Relaxed surfaces of Cs5Th10Ga24 (Pmm2)

Miller indices refer to the conventional cell with roughly a = 4.3 Å, b = 35.8 Å, c = 7.4 Å. A slab's termination, or an adsorbate's site, needn't be the most stable one. Unless it was free, the lattice is the bulk crystal's, which may come from another functional.

A (010) slab (10 Cs, 48 Ga and 20 Th atoms, net moment 0.4 μB), relaxed in r2SCAN+rVV10 with the first 76 atoms held:
78
Lattice="7.3487 0 0 0 8.5101 0 0 0 52.9996" pbc="T T F"
Cs 3.625 2.128 13.04
Cs 3.625 6.383 13.04
Cs 0.006 0 13.059
Cs 0.006 4.255 13.059
Ga 4.878 0 15.944
Ga 6.101 2.128 15.948
Ga 4.878 4.255 15.944
Ga 6.101 6.383 15.948
Ga 2.429 0 15.96
Ga 1.203 2.128 15.963
Ga 2.429 4.255 15.96
Ga 1.203 6.383 15.963
Th 7.325 0 18.016
Th 3.655 2.128 18.017
Th 7.325 4.255 18.016
Th 3.655 6.383 18.017
Ga 2.428 0 20.13
Ga 4.878 0 20.13
Ga 1.204 2.128 20.131
Ga 6.102 2.128 20.131
Ga 2.428 4.255 20.13
Ga 4.878 4.255 20.13
Ga 1.204 6.383 20.131
Ga 6.102 6.383 20.131
Th 7.327 0 22.26
Th 3.653 2.128 22.26
Th 7.327 4.255 22.26
Th 3.653 6.383 22.26
Ga 2.428 0 24.379
Ga 4.878 0 24.379
Ga 1.204 2.128 24.379
Ga 6.102 2.128 24.379
Ga 2.428 4.255 24.379
Ga 4.878 4.255 24.379
Ga 1.204 6.383 24.379
Ga 6.102 6.383 24.379
Th 7.327 0 26.5
Th 3.653 2.128 26.5
Th 7.327 4.255 26.5
Th 3.653 6.383 26.5
Ga 2.428 0 28.621
Ga 4.878 0 28.621
Ga 1.204 2.128 28.62
Ga 6.102 2.128 28.62
Ga 2.428 4.255 28.621
Ga 4.878 4.255 28.621
Ga 1.204 6.383 28.62
Ga 6.102 6.383 28.62
Th 7.327 0 30.739
Th 3.653 2.128 30.739
Th 7.327 4.255 30.739
Th 3.653 6.383 30.739
Ga 2.428 0 32.87
Ga 4.878 0 32.87
Ga 1.204 2.128 32.869
Ga 6.102 2.128 32.868
Ga 2.428 4.255 32.87
Ga 4.878 4.255 32.87
Ga 1.204 6.383 32.869
Ga 6.102 6.383 32.868
Th 7.325 0 34.983
Th 3.655 2.128 34.983
Th 7.325 4.255 34.983
Th 3.655 6.383 34.983
Ga 2.429 0 37.039
Ga 1.203 2.128 37.037
Ga 2.429 4.255 37.039
Ga 1.203 6.383 37.037
Ga 4.878 0 37.055
Ga 6.101 2.128 37.052
Ga 4.878 4.255 37.055
Ga 6.101 6.383 37.052
Cs 0.006 0 39.94
Cs 0.006 4.255 39.94
Cs 3.625 2.128 39.959
Cs 3.625 6.383 39.959
Cs 4.754 0 8.403
Cs 4.754 4.255 44.597
